Relaxed structures: F-43m CdS(110) on P21/c SrBiO3(10-1)

2 cells of CdS(110) on 1 of SrBiO3(10-1), with [001] along [010]; the film is strained by +4.4% and +2.3% in the plane and −3.6% along its normal. The learned potential PET-MAD placed the film on the substrate, for up to three pairs of terminations. DFT then relaxed up to 6 Å on each side of the interface, with the rest of the substrate held and the rest of the film rigid, and the same atoms of each slab alone.

The interface (16 Bi, 22 Cd, 48 O, 22 S and 16 Sr atoms), relaxed in r2SCAN+rVV10:
124
Lattice="6.1206 0 0 0 8.4787 0 0 0 57.6" pbc="T T F"
O 0.703 8.381 6.62
O 0.891 4.292 6.783
O 3.132 2.191 6.954
Sr 5.752 2.084 7.173
Bi 2.608 0.007 7.336
Sr 5.74 6.345 7.476
Bi 2.75 4.156 7.614
O 3.154 6.234 7.692
O 4.709 3.959 8.547
O 4.912 0.44 8.827
O 1.909 0.308 9.355
O 2.045 3.902 9.519
O 0.263 6.437 9.831
Sr 3.413 2.017 10.38
Bi 6.114 4.207 10.435
Bi 0.009 8.467 10.415
Sr 2.778 6.349 10.466
O 5.944 2.007 11.05
O 4.365 7.989 11.536
O 4.231 4.676 11.68
O 1.17 8.041 12.148
O 1.305 4.729 12.291
O 2.805 2.22 12.781
Sr 5.811 6.366 13.32
Bi 3.06 0 13.398
Bi 3.06 4.239 13.398
Sr 0.31 2.113 13.476
O 3.316 6.259 14.015
O 4.816 3.75 14.505
O 4.95 0.437 14.648
O 1.89 3.802 15.116
O 1.756 0.489 15.26
O 0.255 6.46 15.75
Sr 3.37 2.127 16.289
Bi 0 0 16.366
Bi 0 4.239 16.366
Sr 2.75 6.352 16.444
O 5.865 2.019 16.983
O 4.365 7.989 17.473
O 4.231 4.677 17.616
O 1.17 8.042 18.085
O 1.305 4.729 18.228
O 2.805 2.22 18.718
Bi 3.06 0 19.335
Bi 3.06 4.239 19.335
Sr 5.811 6.366 19.257
Sr 0.31 2.113 19.412
O 3.316 6.259 19.951
O 4.816 3.75 20.441
O 4.95 0.437 20.585
O 1.89 3.802 21.053
O 1.756 0.489 21.196
O 0.255 6.46 21.686
Sr 3.37 2.127 22.225
Bi 0 0 22.303
Bi 0 4.239 22.303
Sr 2.75 6.352 22.381
O 5.865 2.019 22.92
O 4.365 7.989 23.41
O 4.231 4.677 23.553
O 1.356 4.66 23.999
O 1.17 8.042 24.021
O 2.96 2.087 24.649
Bi 3.048 0.001 25.202
Bi 3.038 4.238 25.225
Sr 5.829 6.332 25.28
Sr 0.167 2.103 25.528
O 3.076 6.386 25.614
O 4.857 0.102 26.233
O 4.857 4.129 26.275
O 1.773 0.368 26.763
O 1.774 3.844 26.781
O 6.071 6.353 27.657
O 5.444 2.102 27.948
Sr 2.535 6.355 28.085
Sr 2.973 2.108 28.199
Bi 5.721 4.249 28.395
Bi 5.736 8.45 28.388
O 3.744 4.413 29.069
O 3.762 8.282 29.066
S 1.603 2.101 30.876
S 1.468 6.35 30.923
Cd 2.947 4.285 31.134
Cd 2.957 8.406 31.136
Cd 0.044 2.1 32.87
S 4.694 4.207 32.948
Cd 6.111 6.338 32.957
S 4.696 8.471 32.954
S 1.611 2.095 34.911
Cd 3.074 4.202 34.936
S 1.632 6.333 34.929
Cd 3.071 8.464 34.938
Cd 0.028 2.092 36.919
S 4.687 4.212 36.918
Cd 0.028 6.331 36.919
S 4.687 8.451 36.918
S 1.627 2.092 38.917
Cd 3.088 4.212 38.918
S 1.627 6.332 38.917
Cd 3.088 8.451 38.918
Cd 0.028 2.092 40.916
S 4.687 4.212 40.915
Cd 0.028 6.331 40.916
S 4.687 8.451 40.915
S 1.627 2.092 42.913
Cd 3.088 4.212 42.914
S 1.627 6.332 42.913
Cd 3.088 8.451 42.914
Cd 0.028 2.092 44.913
S 4.687 4.212 44.912
Cd 0.028 6.331 44.913
S 4.687 8.451 44.912
Cd 3.049 4.225 46.849
Cd 3.049 8.464 46.849
S 1.591 2.106 46.933
S 1.591 6.345 46.933
S 4.652 0 48.873
S 4.652 4.239 48.873
Cd 6.101 2.119 49.004
Cd 6.101 6.359 49.004
Cd 2.639 0.005 50.375
Cd 2.639 4.244 50.375
S 1.52 2.123 50.988
S 1.52 6.363 50.988

The strained slab of F-43m CdS(110) alone (22 Cd and 22 S atoms), relaxed in r2SCAN+rVV10:
44
Lattice="6.1206 0 0 0 8.4787 0 0 0 33.6" pbc="T T F"
S 1.518 2.1 6.727
S 1.519 6.337 6.729
Cd 2.64 4.22 7.335
Cd 2.638 8.459 7.337
Cd 6.099 2.094 8.716
Cd 6.1 6.334 8.717
S 4.652 4.214 8.843
S 4.649 8.452 8.844
S 1.587 2.085 10.782
S 1.588 6.324 10.783
Cd 3.046 4.204 10.864
Cd 3.045 8.444 10.865
Cd 0.025 2.075 12.804
S 4.684 4.195 12.803
Cd 0.025 6.315 12.804
S 4.684 8.434 12.803
S 1.624 2.075 14.801
Cd 3.085 4.195 14.802
S 1.624 6.315 14.801
Cd 3.085 8.434 14.802
Cd 0.025 2.075 16.8
S 4.684 4.195 16.799
Cd 0.025 6.315 16.8
S 4.684 8.434 16.799
S 1.624 2.075 18.798
Cd 3.085 4.195 18.799
S 1.624 6.315 18.798
Cd 3.085 8.434 18.799
Cd 0.025 2.075 20.797
S 4.684 4.195 20.796
Cd 0.025 6.315 20.797
S 4.684 8.434 20.796
Cd 3.046 4.208 22.733
Cd 3.046 8.448 22.733
S 1.588 2.089 22.817
S 1.588 6.329 22.817
S 4.649 4.222 24.758
S 4.649 8.462 24.758
Cd 6.098 2.103 24.888
Cd 6.098 6.342 24.888
Cd 2.636 4.227 26.259
Cd 2.636 8.467 26.259
S 1.517 2.107 26.873
S 1.517 6.346 26.873

The interface (16 Bi, 22 Cd, 48 O, 22 S and 16 Sr atoms), relaxed in r2SCAN+rVV10:
124
Lattice="6.1206 0 0 0 8.4787 0 0 0 57.6" pbc="T T F"
O 4.237 8.45 6.537
O 0.944 8.107 6.879
Sr 5.795 1.707 7.249
O 2.297 2.08 7.674
Bi 2.766 4.231 7.77
Sr 5.494 6.578 7.761
Bi 2.673 8.473 7.797
O 4.806 3.989 8.073
O 3.13 6.495 8.403
O 4.906 0.515 9.162
O 1.927 0.254 9.821
O 2.175 4.09 9.791
O 0.154 6.453 10.159
Sr 3.383 2.09 10.667
Bi 0.111 4.245 10.739
Bi 6.116 0.008 10.76
Sr 2.767 6.399 10.822
O 5.951 2.029 11.378
O 4.365 7.989 11.856
O 4.231 4.676 11.999
O 1.17 8.041 12.467
O 1.305 4.729 12.611
O 2.805 2.22 13.101
Sr 5.811 6.366 13.64
Bi 3.06 0 13.717
Bi 3.06 4.239 13.717
Sr 0.31 2.113 13.795
O 3.316 6.259 14.334
O 4.816 3.75 14.824
O 4.95 0.437 14.967
O 1.89 3.802 15.436
O 1.756 0.489 15.579
O 0.255 6.46 16.069
Sr 3.37 2.127 16.608
Bi 0 0 16.686
Bi 0 4.239 16.686
Sr 2.75 6.352 16.763
O 5.865 2.019 17.302
O 4.365 7.989 17.792
O 4.231 4.677 17.936
O 1.17 8.042 18.404
O 1.305 4.729 18.547
O 2.805 2.22 19.037
Sr 5.811 6.366 19.576
Bi 3.06 0 19.654
Sr 0.31 2.113 19.732
Bi 3.06 4.239 19.654
O 3.316 6.259 20.27
O 4.816 3.75 20.761
O 4.95 0.437 20.904
O 1.89 3.802 21.372
O 1.756 0.489 21.516
O 0.255 6.46 22.006
Sr 3.37 2.127 22.544
Bi 0 0 22.622
Bi 0 4.239 22.622
Sr 2.75 6.352 22.7
O 5.865 2.019 23.239
O 4.365 7.989 23.729
O 4.231 4.677 23.872
O 1.17 8.042 24.34
O 1.315 4.716 24.463
O 2.777 2.209 24.985
Sr 5.778 6.333 25.412
Bi 3.05 4.239 25.583
Bi 3.049 8.465 25.59
Sr 0.288 2.134 25.688
O 3.325 6.252 26.205
O 4.764 3.726 26.684
O 4.948 0.467 26.963
O 1.859 3.791 27.315
O 1.868 0.458 27.554
O 0.355 6.382 27.67
Sr 3.457 2.196 28.37
Bi 0.073 4.376 28.57
Sr 2.703 6.355 28.597
Bi 0.089 8.451 28.573
O 5.874 2.092 29.237
O 3.865 4.418 29.622
O 1.007 5.434 30.299
S 3.773 8.361 30.889
Cd 5.334 1.929 31.342
S 4.095 4.287 31.259
Cd 5.503 6.532 31.41
Cd 1.8 4.582 32.298
Cd 2.436 0.218 33.085
S 0.93 2.3 33.062
S 0.91 6.7 33.351
S 3.828 4.477 34.84
S 4.027 0.298 35.038
Cd 5.385 2.511 35.078
Cd 5.25 6.513 35.189
Cd 2.386 0.264 37
S 0.925 2.384 36.998
Cd 2.386 4.503 37
S 0.925 6.623 36.998
S 3.985 0.264 38.997
Cd 5.446 2.384 38.998
S 3.985 4.504 38.997
Cd 5.446 6.623 38.998
Cd 2.386 0.264 40.996
S 0.925 2.384 40.995
Cd 2.386 4.503 40.996
S 0.925 6.623 40.995
S 3.985 0.264 42.993
Cd 5.446 2.384 42.995
S 3.985 4.504 42.993
Cd 5.446 6.623 42.995
Cd 2.386 0.264 44.993
S 0.925 2.384 44.992
Cd 2.386 4.503 44.993
S 0.925 6.623 44.992
Cd 5.407 2.397 46.929
Cd 5.407 6.637 46.929
S 3.949 0.278 47.013
S 3.949 4.518 47.013
S 0.889 2.411 48.954
S 0.889 6.651 48.954
Cd 2.338 0.291 49.084
Cd 2.338 4.531 49.084
Cd 4.997 2.416 50.455
Cd 4.997 6.656 50.455
S 3.877 0.296 51.069
S 3.877 4.535 51.069
